Relaxed surfaces of Na3Ge5TaO14 (P321)

Miller indices refer to the conventional cell with roughly a = 8.3 Å, c = 4.9 Å. A slab's termination, or an adsorbate's site, needn't be the most stable one. Unless it was free, the lattice is the bulk crystal's, which may come from another functional.

A (10-11) slab (15 Ge, 9 Na, 42 O and 3 Ta atoms), relaxed in r2SCAN with the first 28 atoms held:
69
Lattice="8.3635 0 0 4.1817 8.745 0 0 0 27.0521" pbc="T T F"
Na 6.583 0.192 11.336
O 8.305 2.102 11.484
O 5.111 2.696 11.509
Ge 6.131 4.119 11.638
O 5.111 5.542 11.767
O 8.305 6.137 11.792
Na 6.583 8.046 11.94
O 2.584 1.738 12.157
Ge 9.48 2.518 12.721
Ge 4.182 2.051 12.89
O 4.85 0.404 13.059
O 9.765 4.209 13.096
O 4.182 7.993 13.056
O 7.02 4.126 13.152
Na 3.56 5.492 13.667
Ta 8.363 5.492 13.667
O 9.765 6.775 14.239
O 7.02 6.859 14.183
O 9.032 1.835 14.276
O 4.182 2.991 14.279
Ge 8.363 0.188 14.445
Ge 9.48 8.467 14.613
O 6.766 0.502 15.178
Na 6.583 2.939 15.395
O 8.305 4.848 15.543
O 5.111 5.442 15.568
Ge 6.131 6.865 15.697
O 5.111 8.288 15.826
O 9.83 8.714 7.543
O 4.712 2.638 7.717
Na 5.868 4.647 7.743
O 6.855 7.901 7.674
O 7.512 2.772 7.753
Ge 6.043 1.681 8.025
Ge 8.514 7.974 8.402
O 8.938 6.369 8.905
O 1.396 1.598 8.963
O 4.196 5.256 9.002
Ge 6.134 8.723 9.088
Na 3.321 3.151 9.316
O 6.815 1.33 9.591
Ta 8.243 2.71 9.569
O 3.608 0.065 9.838
O 9.66 4.065 10.062
O 6.997 4.165 10.127
O 5.055 7.835 10.141
Ge 4.235 6.237 10.348
Ge 9.44 5.749 10.476
O 10.938 6.576 10.969
O 4.135 0.073 15.849
Na 2.677 1.928 16.013
O 2.586 4.287 16.555
Ge 9.434 5.148 16.868
Ge 4.259 4.788 17.014
O 5.15 3.226 17.105
O 6.988 6.92 17.207
O 9.822 6.779 17.252
O 8.835 1.579 17.783
Na 12.077 8.032 17.776
Ta 8.452 8.088 17.928
O 6.025 0.455 18.081
O 8.549 4.466 18.299
O 4.401 5.812 18.34
Ge 5.243 1.979 18.352
O 3.657 1.271 18.473
Ge 8.039 2.824 18.503
Na 6.504 5.837 19.229
O 6.513 2.864 19.367
O 8.134 7.381 19.513

A (10-12) slab (25 Ge, 15 Na, 70 O and 5 Ta atoms), relaxed in r2SCAN with the first 39 atoms held:
115
Lattice="8.3635 0 0 0 15.2924 0 0 0 26.1602" pbc="T T F"
O 0.668 5.258 11.143
O 0.929 10.554 11.261
Ge 0 6.89 11.417
Ge 5.298 7.385 11.379
O 4.124 11.121 11.443
O 7.02 2.751 11.619
O 1.402 2.656 11.651
Na 6.583 13.942 11.747
Na 2.402 12.922 12.092
O 2.838 8.821 12.221
O 5.583 8.917 12.188
O 8.305 0.451 12.397
Ge 4.182 4.682 12.422
Ge 1.116 4.187 12.461
O 5.111 1.018 12.578
O 4.85 6.314 12.696
O 2.584 15.214 12.949
O 0 7.428 13.006
Ge 6.131 2.356 13.08
Ta 4.182 10.002 13.08
Na 7.742 10.002 13.08
O 2.584 4.79 13.212
O 0 12.576 13.154
O 4.85 13.689 13.464
O 5.111 3.693 13.582
Ge 4.182 0.029 13.738
Ge 1.116 0.524 13.7
O 8.305 4.26 13.764
O 2.838 11.182 13.94
O 5.583 11.087 13.972
Na 2.402 7.081 14.068
Na 6.583 6.061 14.413
O 7.02 1.96 14.542
O 1.402 2.056 14.51
O 4.124 8.882 14.718
Ge 0 13.113 14.743
Ge 5.298 12.618 14.782
O 0.929 9.449 14.899
O 0.668 14.746 15.017
O 3.34 8.257 7.196
O 6.108 7.548 7.66
Na 2.418 10.75 7.656
O 0.854 5.077 7.875
Na 6.88 5.498 7.87
O 7.781 15.078 7.889
O 2.237 13.948 8.008
O 5.037 14.651 7.954
O 4.833 4.836 8.227
Na 2.099 6.767 8.4
Ta 4.637 8.253 8.438
Na 7.719 8.872 8.376
O 0.317 10.823 8.5
Ge 6.228 0.408 8.644
Ge 1.235 3.683 8.689
O 4.234 12.097 8.71
O 5.339 1.964 8.79
O 2.746 2.885 8.89
Ge 3.792 13.807 8.92
Ge 0.791 14.463 8.882
Ge 4.459 3.485 9.111
O 5.678 9.787 9.067
O 8.26 2.744 9.186
O 3.093 9.608 9.464
O 1.301 0.511 9.89
Ge 5.065 11.158 9.959
Ge 8.34 11.52 10.001
O 4.18 7.189 10.051
O 0.506 13.222 10.115
O 0.943 7.877 10.219
O 6.874 0.339 10.267
O 6.643 11.802 10.544
O 6.784 6.817 10.622
O 3.854 14.248 10.551
Ge 2.007 9.245 10.728
Na 3.329 1.148 10.849
Ta 8.304 1.565 10.796
O 4.231 3.785 10.927
O 4.231 0.926 15.233
Na 3.329 3.564 15.312
Ta 8.304 3.146 15.364
Ge 2.007 10.758 15.432
O 6.784 13.187 15.538
O 3.854 5.755 15.609
O 6.643 8.202 15.617
O 6.874 4.372 15.893
O 0.943 12.127 15.942
O 0.506 6.781 16.046
O 4.18 12.814 16.109
Ge 8.34 8.484 16.159
Ge 5.065 8.846 16.201
O 1.301 4.2 16.27
O 3.093 10.396 16.697
Ge 4.459 1.226 17.049
O 8.26 1.967 16.974
O 5.678 10.217 17.093
Ge 3.792 6.196 17.24
O 2.746 1.826 17.27
Ge 0.791 5.541 17.278
O 5.339 2.747 17.37
O 4.234 7.906 17.45
Ge 1.235 1.028 17.472
Ge 6.228 4.304 17.517
O 0.317 9.181 17.66
Ta 4.637 11.751 17.722
Na 7.719 11.132 17.784
Na 2.099 13.237 17.76
O 4.833 15.168 17.933
O 5.037 5.353 18.206
O 2.237 6.055 18.152
O 7.781 4.925 18.271
Na 6.88 14.506 18.29
O 0.854 14.927 18.285
Na 2.418 9.254 18.505
O 6.108 12.455 18.5
O 3.34 11.747 18.964

A (10-11) slab (15 Ge, 9 Na, 42 O and 3 Ta atoms), relaxed in r2SCAN with the first 25 atoms held:
69
Lattice="8.3635 0 0 4.1817 8.745 0 0 0 26.8587" pbc="T T F"
O 10.948 6.501 11.291
Na 6.583 0.192 11.509
O 8.305 2.102 11.657
O 5.111 2.696 11.681
Ge 6.131 4.119 11.81
O 5.111 5.542 11.94
O 8.305 6.137 11.964
Na 6.583 8.046 12.112
O 2.584 1.738 12.33
Ge 9.48 2.518 12.894
Ge 4.182 2.051 13.062
O 4.85 0.404 13.232
O 4.182 7.993 13.228
O 7.02 4.126 13.325
O 9.765 4.209 13.268
Na 3.56 5.492 13.84
Ta 8.363 5.492 13.84
O 9.032 1.835 14.448
O 9.765 6.775 14.411
O 7.02 6.859 14.355
O 4.182 2.991 14.452
Ge 8.363 0.188 14.618
Ge 9.48 8.467 14.786
O 6.766 0.502 15.35
Na 6.583 2.939 15.568
O 9.469 8.491 7.52
Na 11.036 6.524 7.57
O 4.079 8.178 7.584
O 4.992 2.689 7.962
O 8.18 3.599 8.044
Na 6.102 4.656 8.137
O 6.697 7.568 8.29
Ge 5.603 1.24 8.516
Ge 8.335 7.854 8.726
Ge 5.239 8.54 8.746
O 1.471 1.461 9.133
O 4.054 5.302 9.146
O 9.068 6.319 9.159
O 7.084 1.291 9.442
Na 3.326 3.038 9.403
Ta 8.389 2.765 9.579
O 4.509 0.419 9.858
O 7.029 4.162 10.348
O 9.829 3.978 10.447
O 4.952 7.828 10.397
Ge 4.202 6.24 10.542
Ge 9.508 5.648 10.709
O 8.324 4.791 15.809
Na 2.569 2.199 15.901
O 5.083 5.393 15.912
Ge 6.081 6.843 15.85
O 4.126 0.172 16.04
O 5.086 8.281 16.017
O 2.568 4.307 16.854
Ge 9.372 5.043 17.171
Ge 4.228 4.816 17.404
O 6.985 7.073 17.38
O 4.984 3.162 17.516
O 9.653 6.707 17.706
Ta 8.473 8.197 17.773
O 6.052 0.477 17.983
Na 3.924 8.107 18.136
O 9.017 1.502 18.312
O 8.525 4.391 18.608
O 4.24 5.918 18.646
Ge 5.316 1.905 18.697
O 3.839 0.903 19.021
Ge 8.162 2.74 18.994
O 6.572 2.596 19.767

A (11-21) slab (20 Ge, 12 Na, 56 O and 4 Ta atoms), relaxed in r2SCAN with the first 38 atoms held:
92
Lattice="9.6934 0 0 -1.1305 9.6273 0 0 0 27.3914" pbc="T T F"
O 0.227 1.92 11.379
Na 7.027 1.641 11.495
O 5.508 5.075 11.509
Na 0.811 7.171 11.495
O 8.039 6.653 12.031
Ge 7.157 5.137 12.108
Ge 4.267 7.707 12.108
O 0.894 4.638 12.269
Na 3.419 3.844 12.377
O 3.845 9.393 12.354
O 2.795 1.478 12.553
O 2.93 6.7 12.638
O -0.449 9.126 12.601
Ge 1.071 1.204 12.742
Ta 7.432 8.356 12.85
O 5.67 7.492 13.142
O 5.407 2.447 13.43
O 8.006 0.488 13.579
O 7.227 4.72 13.812
O 0.694 2.048 14.234
Ge 2.524 6.47 14.361
O 0.75 6.671 14.361
Ge 6.255 3.4 14.519
O 2.705 4.706 14.56
Na 4.419 0.329 14.676
Na -0.189 4.427 14.676
O 7.985 7.861 14.69
O 0.823 9.439 15.212
Ge 7.875 0.865 15.289
Ge -0.059 7.923 15.289
O 3.372 7.424 15.45
O 7.453 2.551 15.535
Na 5.896 6.629 15.558
O 5.273 4.263 15.734
O 3.159 2.284 15.782
O 5.408 9.486 15.819
Ge 3.549 3.99 15.923
Ta 1.347 1.514 16.031
O 1.688 8.995 7.63
O 5.361 1.417 7.715
Na 3.773 8.219 7.823
Ge 7.039 1.078 8.046
O 6.107 8.983 8.233
O 8.296 2.13 8.299
O 2.851 3.109 8.325
O 3.582 5.835 8.259
Na 0.924 1.665 8.674
Na 7.952 4.393 8.745
Ge 4.449 2.606 8.782
O 5.598 3.934 8.899
Ge 0.967 8.222 8.922
O -0.822 8.521 8.99
Ge 2.169 4.914 9.095
O 6.693 6.485 9.183
O 1.14 6.485 9.276
O 0.64 3.947 9.412
Ge 7.214 8.152 9.459
Ta 4.9 5.638 9.711
O 4.622 1.68 10.31
O 3.29 4.74 10.44
O 4.442 7.437 10.382
O 1.586 9.059 10.47
O 6.855 8.955 10.959
Ge 0.115 3.697 11.149
O 8.005 3.934 11.068
Ge 3.736 0.564 11.366
O 9.281 0.591 16.254
O 0.646 3.239 16.646
O 7.402 5.66 17.006
O -0.131 7.605 17.006
O 3.174 4.74 17.43
O 3.273 9.548 17.487
Ge 4.959 9.072 17.556
O 5.124 7.266 17.676
O 1.872 0.959 17.781
Ge 8.75 6.372 17.928
Ge 0.326 3.562 18.403
Ge 6.22 6.091 18.374
O 0.3 5.357 18.537
O 7.053 0.242 18.674
Na 9.258 0.44 18.821
Ge 3.364 0.624 18.763
O 5.538 4.626 18.932
O 8.712 2.684 18.966
Na 6.571 2.414 19.107
O 4.207 2.152 19.235
Ta 3.549 4.021 19.197
O 7.611 6.901 19.199
O 1.791 3.278 19.286
O 1.822 9.18 19.996
Na 2.124 7.05 20.312
O 3.338 5.204 20.496

A (21-31) slab (25 Ge, 15 Na, 70 O and 5 Ta atoms), relaxed in r2SCAN with the first 38 atoms held:
115
Lattice="9.6934 0 0 1.3469 12.8138 0 0 0 26.7051" pbc="T T F"
O 2.93 1.395 11.208
O 8.039 8.611 11.198
Ge 7.157 7.161 11.649
Ta 7.432 10.464 11.568
O 9.921 3.864 11.741
O 2.93 8.807 11.774
O 6.876 12.349 11.838
Na 7.027 3.623 11.923
O 0.894 6.718 11.928
Ge 3.778 2.59 12.026
O 7.91 1.209 12.085
O 5.67 9.699 12.065
Na 3.419 5.975 12.23
Na 3.288 12.467 12.94
O 2.795 3.727 12.988
O 4.975 2.019 13.221
Ge 1.071 3.509 13.239
Ge 5.398 0.325 13.401
O 7.227 7.18 13.403
O 0.682 1.821 13.526
Ge 2.524 9.012 13.5
O 10.443 9.207 13.45
O 7.985 10.441 13.473
O 5.407 4.883 13.598
O 10.516 12.099 13.588
Ta 8.563 1.138 13.958
Ge 9.634 10.649 14.039
O 2.705 7.352 14.131
O 8.006 3.023 14.228
O 5.408 12.295 14.164
Na 9.504 7.111 14.313
O 3.372 10.206 14.318
Ge 6.255 6.077 14.416
O 6.801 0.373 14.455
O 0.694 4.697 14.475
Na 5.896 9.463 14.62
Na 4.419 3.141 15.33
O 5.273 7.215 15.378
Na 1.683 8.79 7.765
O 3.107 6.812 7.939
O 2.18 0.071 8.456
O 5.345 2.3 8.46
Na 7.867 5.468 8.535
O 9.277 8.419 8.52
O 2.92 3.859 8.582
O 5.492 5.191 8.604
O 6.589 7.587 8.567
Ge 2.332 5.532 8.9
Ge 6.988 2.031 8.99
O 8.118 3.233 9.023
Ge 7.758 8.826 9.052
Ge 4.607 3.79 9.157
Ta 4.795 7.032 9.222
O 1.805 10.394 9.157
O 0.64 5.407 9.311
Ge 2.641 11.834 9.442
O 7.173 0.408 9.479
O 4.363 8.852 9.508
Na 1.419 2.002 9.563
O 7.032 10.322 9.575
Na 4.096 0.049 9.75
O 3.443 5.913 10.196
O 0.222 0.193 10.379
Na 10.512 8.985 10.781
O 3.854 11.398 10.807
O 4.869 3.503 10.873
O 8.026 5.788 10.893
Ge 9.633 12.806 10.89
O 5.545 6.96 11.019
Ge 4.222 9.73 11.047
Ge 9.807 5.508 11.091
O 9.226 11.119 11.118
O 7.694 5.522 15.214
O 3.242 12.659 15.512
Ge 3.561 6.967 15.599
O 9.187 1.024 15.795
O 9.556 10.746 15.774
Ge 7.609 3.869 15.867
Ge 4.977 12.488 15.878
O 7.561 8.627 16.048
O 1.85 2.721 16.141
O 3.303 5.309 16.156
O 6.401 2.656 16.323
Na 2.185 10.67 16.307
Ge 1.127 1.138 16.426
Ta 1.03 4.538 16.471
O 5.185 10.828 16.499
O 3.072 8.308 16.624
O 4.225 0.981 16.728
O 0.697 6.438 16.716
O 9.138 3.709 16.81
Ge 8.528 9.728 16.885
O 6.878 4.764 17.51
O 9.943 9.093 17.709
Na 6.77 6.981 17.934
Ge 3.596 5.025 18.035
O 1.149 0.453 18.055
Ge 6.267 3.234 18.064
Ge 5.804 10.6 18.148
O 7.553 10.73 18.05
O 1.926 4.58 18.221
Ge 9.988 7.395 18.262
O 4.491 3.589 18.354
O 4.258 6.582 18.436
Ta 3.385 8.449 18.46
O 2.873 10.296 18.526
O 5.264 9.019 18.725
Na 4.624 1.117 18.958
O 8.663 6.843 19.078
O 4.979 11.869 19.105
O 6.737 2.067 19.185
O 1.879 7.604 19.163
Ge 3.145 11.977 19.202
Na 8.842 0.967 19.66
O 2.307 12.386 20.573
